Relaxed surfaces of GeIn4Te4 (P-3m1)

Miller indices refer to the conventional cell with roughly a = 4.2 Å, c = 38.5 Å. A slab's termination, or an adsorbate's site, needn't be the most stable one. Unless it was free, the lattice is the bulk crystal's, which may come from another functional.

A (0001) slab (2 Ge, 8 In and 8 Te atoms), relaxed in r2SCAN+rVV10 with the first 12 atoms held:
18
Lattice="4.2737 0 0 -2.1368 3.7011 0 0 0 49.9313" pbc="T T F"
Te 0 2.467 12.741
Te 2.137 1.234 16.066
In 0 0 17.466
In 0 0 20.244
Te 2.137 1.234 21.644
Te 0 0 25.032
In 2.137 1.234 26.424
Ge 2.137 1.234 29.048
Ge 0 2.467 29.779
In 0 2.467 32.403
Te 0 0 33.795
Te 0 2.467 37.183
Te 2.137 1.234 7.166
In 0 0 8.567
In 0 0 11.342
In 0 0 38.584
In 0 0 41.362
Te 0 2.467 42.762

A (01-12) slab (6 Ge, 24 In and 24 Te atoms), relaxed in r2SCAN+rVV10 with the first 20 atoms held:
54
Lattice="4.2737 0 0 0 39.6138 0 0 0 25.0387" pbc="T T F"
In 0 30.606 10.597
In 2.137 9.7 10.806
In 0 27.877 11.116
Te 0 14.035 11.237
Ge 0 0.102 11.376
Te 2.137 4.996 11.701
Te 2.137 17.531 11.828
In 0 37.138 11.866
Te 0 8.555 12.28
In 0 21.861 12.26
In 0 19.136 12.779
Te 0 32.442 12.759
In 0 3.859 13.173
Te 2.137 23.466 13.211
Te 2.137 36.001 13.338
Ge 0 1.281 13.663
Te 0 26.962 13.802
In 0 13.12 13.923
In 2.137 31.297 14.233
In 0 10.391 14.442
Te 2.137 12.623 7.491
Ge 2.137 0.567 7.628
In 2.137 28.646 7.552
Te 0 2.812 7.726
In 0 10.597 7.747
Te 0 16.617 7.795
Te 2.137 8.56 8.176
In 2.137 37.519 8.411
In 2.137 17.871 8.943
Te 2.137 31.429 8.965
In 2.137 20.695 9.063
Te 0 35.801 9.341
Te 0 22.556 9.456
In 2.137 3.089 9.663
Te 2.137 26.534 9.862
Ge 2.137 0.546 10.191
In 2.137 12.435 10.385
In 2.137 28.562 14.654
Ge 2.137 0.838 14.848
Te 2.137 14.463 15.177
In 2.137 37.908 15.376
Te 0 18.441 15.583
Te 0 5.196 15.698
In 2.137 20.302 15.976
Te 2.137 9.568 16.074
In 2.137 23.126 16.096
In 2.137 3.478 16.628
Te 2.137 32.437 16.863
Te 0 24.38 17.244
In 0 30.4 17.292
Te 0 38.185 17.313
Ge 2.137 0.816 17.41
In 2.137 12.351 17.487
Te 2.137 28.374 17.547

A (12-32) slab (16 Ge, 64 In and 64 Te atoms), relaxed in r2SCAN+rVV10 with the first 54 atoms held:
144
Lattice="11.3071 0 0 3.2306 39.0165 0 0 0 25.4221" pbc="T T F"
In 10.499 18.325 10.718
Te 4.038 31.434 10.71
In 5.654 3.216 10.869
Te 12.922 22.521 10.883
Te 6.461 34.847 10.932
Ge 5.654 0.599 11.057
Te 4.038 25.87 11.11
In 10.499 12.218 11.157
In 6.461 30.071 11.276
In 10.499 9.447 11.356
Te 1.615 13.648 11.521
In 6.461 27.3 11.475
Ge 11.307 38.919 11.575
Te 10.499 4.671 11.699
Te 4.038 16.997 11.748
In 11.307 36.302 11.763
Te 1.615 8.084 11.921
In 6.461 21.193 11.914
In 6.461 18.426 12.113
Te 11.307 31.534 12.105
In 1.615 3.316 12.264
Te 8.884 22.621 12.279
Te 13.73 34.947 12.328
Ge 1.615 0.699 12.452
Te 11.307 25.971 12.505
In 6.461 12.318 12.552
In 13.73 30.171 12.671
In 6.461 9.547 12.751
Te 8.884 13.748 12.917
In 2.423 27.401 12.87
Ge 4.038 0.003 12.97
Te 6.461 4.772 13.094
Te 11.307 17.098 13.143
In 7.269 36.403 13.158
Te 8.884 8.184 13.317
In 2.423 21.293 13.309
In 2.423 18.526 13.508
Te 7.269 31.635 13.501
In 8.884 3.416 13.659
Te 4.846 22.721 13.674
Te 9.692 35.047 13.723
Ge 8.884 0.799 13.848
In 2.423 12.418 13.947
Te 7.269 26.071 13.901
In 2.423 9.648 14.146
In 9.692 30.272 14.066
Te 4.846 13.848 14.312
In 9.692 27.501 14.265
Ge 11.307 0.104 14.365
Te 2.423 4.872 14.49
Te 7.269 17.198 14.539
In 3.231 36.503 14.553
Te 4.846 8.285 14.712
In 9.692 21.393 14.705
Te 4.723 16.791 7.212
Te 1.943 12.378 7.291
In 8.525 28.368 7.298
Te 11.134 4.428 7.399
In 0.948 9.874 7.646
Te 2.676 7.786 7.658
Te 11.918 31.345 7.767
Te 3.176 35.427 7.796
Te 9.883 22.166 7.893
Te 11.932 25.562 8.077
Ge 1.919 0.329 8.209
In 7.607 20.784 8.211
In 6.787 18.122 8.312
Ge 6.633 0.586 8.399
Te 6.964 3.32 8.356
In 12.596 37.337 8.443
In 1.851 2.936 8.497
Te 9.866 13.436 8.637
Te 10.008 8.324 8.685
Te 11.865 16.928 8.717
Ge 4.286 0.089 8.784
In 2.581 29.896 8.858
In 7.461 12.376 9.018
In 2.599 27.109 9.044
In 7.54 9.588 9.141
Te 7.961 30.934 9.068
Te 10.569 35.358 9.13
In 3.051 17.909 9.165
In 9.675 3.078 9.301
Te 5.609 22.425 9.406
Te 7.96 26.096 9.425
In 8.079 36.619 9.41
In 3.345 20.699 9.564
In 3.148 11.95 9.806
In 10.51 29.971 9.807
Ge 9.795 0.493 9.908
In 3.417 9.174 9.983
In 10.524 27.127 9.998
Te 5.383 13.712 10.194
Te 3.265 4.636 10.294
In 4.05 36.189 10.323
Te 8.073 16.791 10.411
Ge 4.029 38.795 10.377
Te 5.872 7.807 10.521
In 10.458 21.097 10.45
Te 3.012 31.912 14.901
Ge 4.856 0.923 15.045
In 9.733 18.622 14.972
Te 12.118 22.927 15.012
In 4.834 3.53 15.099
Te 5.619 35.082 15.128
Te 3.501 26.006 15.228
In 9.667 12.592 15.424
In 5.467 30.544 15.439
Ge 7.165 0.209 15.514
In 9.682 9.748 15.615
In 5.736 27.768 15.616
In 5.539 19.02 15.858
In 0.805 3.1 16.012
Te 12.231 13.623 15.997
Te 3.275 17.294 16.016
In 10.517 36.641 16.121
Te 9.622 4.361 16.292
In 5.833 21.809 16.257
In 12.651 30.13 16.281
Te 0.923 8.785 16.354
In 6.285 12.61 16.378
In 12.731 27.342 16.404
Ge 1.368 0.613 16.638
In 6.303 9.822 16.564
Te 8.326 22.79 16.706
Te 10.183 31.395 16.737
Te 10.325 26.282 16.785
In 7.034 36.783 16.925
Ge 10.328 0.116 17.023
In 7.595 2.381 16.979
In 2.098 21.597 17.11
Te 13.228 36.399 17.066
Ge 3.735 0.373 17.213
In 12.584 18.935 17.211
Te 8.259 14.157 17.345
Te 10.308 17.553 17.529
Te 5.709 4.292 17.626
Te 8.273 8.373 17.655
In 7.936 29.845 17.776
Te 6.208 31.932 17.764
Te 9.057 35.291 18.023
In 11.666 11.351 18.124
Te 6.941 27.34 18.131
Te 4.161 22.928 18.21

A (0001) slab (2 Ge, 8 In and 8 Te atoms), relaxed in r2SCAN+rVV10 with the first 12 atoms held:
18
Lattice="4.2737 0 0 -2.1368 3.7011 0 0 0 49.8682" pbc="T T F"
Te 0 2.467 12.748
Te 2.137 1.234 16.073
In 0 0 17.471
In 0 0 20.245
Te 0 2.467 21.644
Te 2.137 1.234 24.969
In 0 0 26.369
In 0 0 29.147
Te 2.137 1.234 30.547
Te 0 0 33.935
In 2.137 1.234 35.327
Ge 2.137 1.234 37.951
Te 0 2.467 7.17
In 0 0 8.57
In 0 0 11.348
Ge 0 2.467 38.664
In 0 2.467 41.289
Te 0 0 42.679

A (10-12) slab (6 Ge, 24 In and 24 Te atoms), relaxed in r2SCAN+rVV10 with the first 24 atoms held:
54
Lattice="4.2737 0 0 0 39.6138 0 0 0 25.153" pbc="T T F"
In 0 0.631 10.711
In 2.137 6.933 10.654
Te 2.137 20.238 10.673
Te 0 14.534 10.844
In 2.137 34.141 10.806
In 0 27.839 10.863
In 2.137 9.662 11.173
Ge 2.137 36.719 11.296
Te 0 5.327 11.604
Te 0 32.543 11.758
In 2.137 15.678 12.317
Te 0 23.274 12.506
Te 0 10.807 12.647
In 2.137 18.403 12.836
Te 0 1.538 13.395
Te 0 28.754 13.549
Ge 2.137 36.976 13.857
In 2.137 24.419 13.98
In 0 6.242 14.29
Te 0 19.547 14.309
In 2.137 39.554 14.347
In 0 33.45 14.442
Te 2.137 13.843 14.48
In 2.137 27.148 14.499
Te 2.137 15.473 6.845
In 2.137 27.166 7.303
Te 2.137 6.906 7.774
In 0 35.835 7.752
Te 2.137 33.906 7.96
Ge 0 38.57 7.972
In 0 8.95 8.114
In 0 16.091 8.417
Te 2.137 10.948 8.597
Te 2.137 24.36 8.689
Te 2.137 1.062 8.836
In 0 18.669 9.592
Te 2.137 29.223 9.658
In 0 25.135 10.344
Ge 0 37.637 10.378
In 0 8.946 14.809
Ge 0 36.058 14.775
Te 2.137 4.858 15.495
In 0 15.412 15.561
Te 2.137 33.019 16.317
Te 2.137 9.721 16.464
Te 2.137 23.133 16.556
In 0 17.99 16.736
In 0 25.131 17.039
Te 2.137 0.175 17.193
Ge 0 35.125 17.18
Te 2.137 27.175 17.379
In 0 37.86 17.401
In 2.137 6.915 17.85
Te 2.137 18.608 18.308

A (21-33) slab (16 Ge, 64 In and 64 Te atoms), relaxed in r2SCAN+rVV10 with the first 54 atoms held:
144
Lattice="11.3071 0 0 0.8076 39.1417 0 0 0 25.2892" pbc="T T F"
Te 9.692 21.916 10.625
In 7.269 26.663 10.668
Te 4.846 30.867 10.653
Te 10.499 3.906 11.028
In 7.269 29.425 10.966
Te 5.654 12.921 11.062
In 3.231 17.667 11.105
Ge 2.423 39.005 11.061
In 4.846 35.62 11.165
In 1.615 2.472 11.342
In 3.231 20.425 11.402
Te 0.808 25.171 11.445
Ge 4.846 38.228 11.446
In 10.499 8.667 11.542
Te 7.269 34.185 11.479
In 10.499 11.429 11.839
Te 1.615 7.225 11.855
Te 8.076 16.176 11.882
Te 5.654 21.766 12.016
Te 0.808 30.717 12.043
In 3.231 26.513 12.059
Te 6.461 3.756 12.419
In 3.231 29.275 12.357
Te 1.615 12.771 12.453
In 10.499 17.517 12.496
Ge 9.692 38.855 12.452
In 0.808 35.47 12.556
In 8.884 2.322 12.733
In 10.499 20.275 12.793
Te 8.076 25.021 12.836
Ge 0.808 38.078 12.837
In 6.461 8.517 12.932
Te 3.231 34.035 12.87
Te 8.884 7.075 13.246
In 6.461 11.279 13.23
Te 4.038 16.026 13.273
Te 1.615 21.616 13.407
In 10.499 26.363 13.45
Te 8.076 30.567 13.434
In 10.499 29.125 13.748
Te 2.423 3.607 13.81
Te 8.884 12.621 13.844
Ge 5.654 38.705 13.843
In 6.461 17.367 13.887
In 8.076 35.32 13.947
In 4.846 2.172 14.124
In 6.461 20.125 14.184
Te 4.038 24.871 14.227
Ge 8.076 37.928 14.228
In 2.423 8.367 14.323
Te 10.499 33.885 14.261
Te 4.846 6.925 14.637
In 2.423 11.129 14.621
Te 11.307 15.876 14.664
Te 7.718 36.341 7.028
Te 1.405 25.46 7.138
Te 8.678 16.675 7.429
Te 2.737 7.768 7.488
Te 6.574 21.704 7.571
Te 1.457 31.176 7.692
In 2.812 0.433 7.874
In 6.854 8.476 7.862
In 0.411 9.025 8.021
In 4.544 19.998 8.04
Ge 5.772 37.81 7.951
Ge 9.416 0.017 8.083
Te 7.178 4.185 8.112
Te 2.621 13.374 8.201
In 0.396 11.821 8.348
In 3.391 26.809 8.341
Te 4.335 35.47 8.363
Te 4.642 17.239 8.638
Te 8.717 25.552 8.569
In 3.413 29.594 8.621
In 10.838 17.655 8.668
Ge 1.279 38.771 8.846
In 9.235 2.533 8.861
Te 3.067 3.144 8.931
Te 2.507 21.791 8.899
In 1.684 36.225 8.905
Te 9.611 7.571 9.042
In 11.425 20.355 9.076
Te 8.755 30.873 9.113
In 11.152 26.748 9.154
In 7.327 11.054 9.428
In 11.191 29.603 9.474
Te 9.559 13.058 9.629
In 7.338 17.784 9.641
In 8.806 35.86 9.683
In 5.716 2.572 9.822
Te 11.252 34.317 9.945
Ge 6.614 39.048 9.949
In 7.326 20.527 10.016
In 3.258 8.791 10.071
Te 4.858 25.201 10.086
Ge 8.995 38.426 10.185
In 3.238 11.615 10.369
Te 5.674 7.416 10.468
Te 0.866 16.109 10.56
Te 8.826 21.683 14.729
Te 4.018 30.376 14.821
In 6.454 26.177 14.92
Ge 1.505 38.507 15.104
Te 4.834 12.591 15.203
In 6.434 29 15.218
Te 9.747 3.475 15.344
In 2.366 17.265 15.273
Ge 3.885 37.886 15.34
In 3.976 35.22 15.467
In 0.886 1.932 15.606
In 2.354 20.008 15.649
Te 11.44 24.734 15.66
In 9.808 8.189 15.815
In 2.365 26.738 15.861
In 9.847 11.044 16.135
Te 0.937 6.919 16.176
In 9.574 17.437 16.213
Te 11.388 30.221 16.247
In 8.008 1.566 16.385
Te 7.185 16.001 16.39
Te 6.625 34.647 16.359
In 11.764 35.259 16.428
Ge 9.221 38.163 16.444
In 10.161 20.136 16.622
In 6.279 8.198 16.668
Te 0.975 12.24 16.72
Te 5.05 20.553 16.651
Te 5.357 2.322 16.926
In 6.301 10.983 16.948
In 9.295 25.971 16.941
Te 7.071 24.418 17.088
In 5.148 17.793 17.249
Te 2.514 33.606 17.177
Ge 11.583 37.775 17.207
In 9.281 28.767 17.269
Ge 4.728 39.124 17.338
In 2.838 29.316 17.427
In 6.88 37.359 17.415
Te 8.235 6.615 17.598
Te 3.118 16.088 17.718
Te 6.955 30.024 17.801
Te 1.014 21.117 17.86
Te 8.286 12.332 18.151
Te 1.974 1.451 18.261

A (11-21) slab (10 Ge, 40 In and 40 Te atoms), relaxed in r2SCAN+rVV10 with the first 34 atoms held:
90
Lattice="7.4022 0 0 3.7011 38.9747 0 0 0 24.8224" pbc="T T F"
In 3.701 29.585 10.509
Te 8.636 30.982 10.585
Te 3.701 34.365 10.771
In 8.636 35.756 10.847
Ge 2.467 0.131 11.031
Ge 8.636 38.375 10.991
In 2.467 2.751 11.175
Te 7.402 4.141 11.252
Te 2.467 7.524 11.437
In 7.402 8.922 11.514
In 7.402 11.695 11.666
Te 2.467 13.093 11.743
Te 4.935 16.413 11.925
In 7.402 17.81 12.002
In 7.402 20.579 12.154
Te 2.467 21.976 12.231
Te 4.935 25.296 12.413
In 7.402 26.694 12.49
In 7.402 29.467 12.642
Te 4.935 30.865 12.719
Te 7.402 34.248 12.905
In 4.935 35.638 12.981
Ge 4.935 38.258 13.125
Ge 6.169 0.014 13.165
In 6.169 2.633 13.309
Te 3.701 4.024 13.385
Te 6.169 7.406 13.571
In 3.701 8.804 13.648
In 3.701 11.578 13.8
Te 6.169 12.976 13.877
Te 8.636 16.296 14.059
In 3.701 17.692 14.136
In 3.701 20.462 14.288
Te 6.169 21.859 14.364
Te 2.607 7.782 6.972
Te 2.635 13.356 7.273
Te 4.757 16.759 7.414
Te 2.637 22.109 7.705
In 7.828 9.136 7.776
In 7.837 11.936 7.913
Te 4.737 25.497 7.952
In 6.999 18.072 8.101
In 7.796 20.734 8.249
Te 4.682 31.064 8.295
Te 7.505 34.783 8.497
In 6.943 26.852 8.704
Ge 5.168 38.792 8.704
In 6.892 29.649 8.846
Te 3.495 4.117 8.913
In 5.249 36.177 9.188
Te 6.11 7.561 9.323
In 3.651 9.025 9.277
In 5.736 2.717 9.381
In 3.666 11.841 9.431
Ge 6.6 0.262 9.475
Te 6.118 13.3 9.643
Te 8.639 16.492 9.769
In 3.724 17.912 9.785
In 3.675 20.717 9.94
Te 6.162 22.129 10.077
Te 8.667 25.328 10.292
In 3.726 26.785 10.265
Te 8.674 25.114 14.539
In 3.737 26.55 14.715
Te 8.685 30.846 14.826
In 3.734 29.361 14.878
Ge 8.534 38.023 15.05
Te 3.79 34.191 15.16
In 8.634 35.38 15.204
Ge 6.161 38.912 15.181
In 7.926 8.701 15.326
In 2.473 2.572 15.512
In 7.909 11.487 15.484
Te 7.32 3.81 15.637
Te 2.715 7.237 15.822
In 6.983 17.667 15.909
Te 2.718 12.863 16.146
In 7.833 20.308 16.054
In 6.964 26.512 16.255
Te 4.729 16.298 16.391
In 6.956 29.318 16.405
Te 2.688 21.607 16.685
Ge 10.192 38.713 16.697
Te 4.782 25.052 16.877
In 5.3 35.892 16.875
Te 4.741 30.62 17.192
In 5.637 2.126 17.271
Te 7.506 34.386 17.52
Ge 5.086 38.464 17.475
Te 3.459 3.537 17.956

A (11-21) slab (10 Ge, 40 In and 40 Te atoms), relaxed in r2SCAN+rVV10 with the first 34 atoms held:
90
Lattice="7.4022 0 0 3.7011 38.9747 0 0 0 24.8258" pbc="T T F"
Ge 6.169 0.014 10.543
Ge 4.935 38.258 10.503
In 6.169 2.633 10.687
Te 3.701 4.024 10.763
Te 6.169 7.406 10.949
In 3.701 8.804 11.026
In 3.701 11.578 11.178
Te 6.169 12.976 11.255
Te 8.636 16.296 11.437
In 3.701 17.692 11.514
In 3.701 20.462 11.666
Te 6.169 21.859 11.743
Te 8.636 25.179 11.925
In 3.701 26.577 12.002
In 3.701 29.35 12.154
Te 8.636 30.748 12.231
Te 3.701 34.131 12.417
In 8.636 35.521 12.493
Ge 8.636 38.141 12.637
Ge 6.169 38.871 12.677
In 2.467 2.516 12.821
Te 7.402 3.906 12.897
Te 2.467 7.289 13.083
In 7.402 8.687 13.16
In 7.402 11.461 13.312
Te 2.467 12.859 13.389
Te 4.935 16.179 13.571
In 7.402 17.575 13.648
In 7.402 20.345 13.8
Te 2.467 21.742 13.876
Te 4.935 25.061 14.059
In 7.402 26.459 14.135
In 7.402 29.233 14.288
Te 4.935 30.631 14.364
Te 8.433 16.747 6.903
Te 6.352 22.024 7.218
Te 8.486 25.431 7.454
In 3.303 17.98 7.611
In 4.116 20.639 7.762
Te 8.437 30.996 7.762
Te 3.803 34.706 7.914
In 3.262 26.817 8.243
Ge 8.869 38.787 8.2
Te 7.154 3.969 8.401
In 3.254 29.622 8.405
In 8.992 36.167 8.623
Te 2.748 7.548 8.663
In 2.03 2.633 8.876
Ge 2.882 0.17 8.978
Te 2.723 13.103 8.979
In 7.919 8.875 9.334
Te 4.955 16.398 9.272
In 7.438 17.83 9.317
In 7.919 11.667 9.492
In 7.384 20.625 9.451
Te 2.476 22.025 9.594
Te 4.973 25.233 9.794
In 7.439 26.678 9.767
In 7.43 29.491 9.923
Te 4.984 30.967 10.14
Te 7.468 34.334 10.194
In 4.94 35.603 10.276
Ge 4.833 37.916 14.569
Te 7.477 34.065 14.651
In 4.93 35.273 14.709
Ge 9.86 38.791 14.692
In 6.159 2.449 15.019
Te 3.61 3.702 15.144
Te 6.124 7.056 15.163
In 3.685 8.538 15.385
In 3.256 17.527 15.428
In 3.672 11.343 15.529
Te 6.138 12.795 15.528
In 4.121 20.168 15.56
In 3.194 26.376 15.815
Te 8.399 16.176 15.91
In 3.183 29.164 15.98
Te 6.369 21.482 16.196
Ge 6.481 38.622 16.215
Te 8.394 24.917 16.319
In 8.988 35.766 16.373
Te 8.353 30.483 16.653
In 1.925 2.04 16.789
In 7.857 8.401 16.894
Te 3.794 34.264 17.015
Ge 8.78 38.337 16.983
In 7.865 11.206 17.061
Te 7.135 3.443 17.457
Te 2.673 7.03 17.546
Te 2.659 12.526 17.882
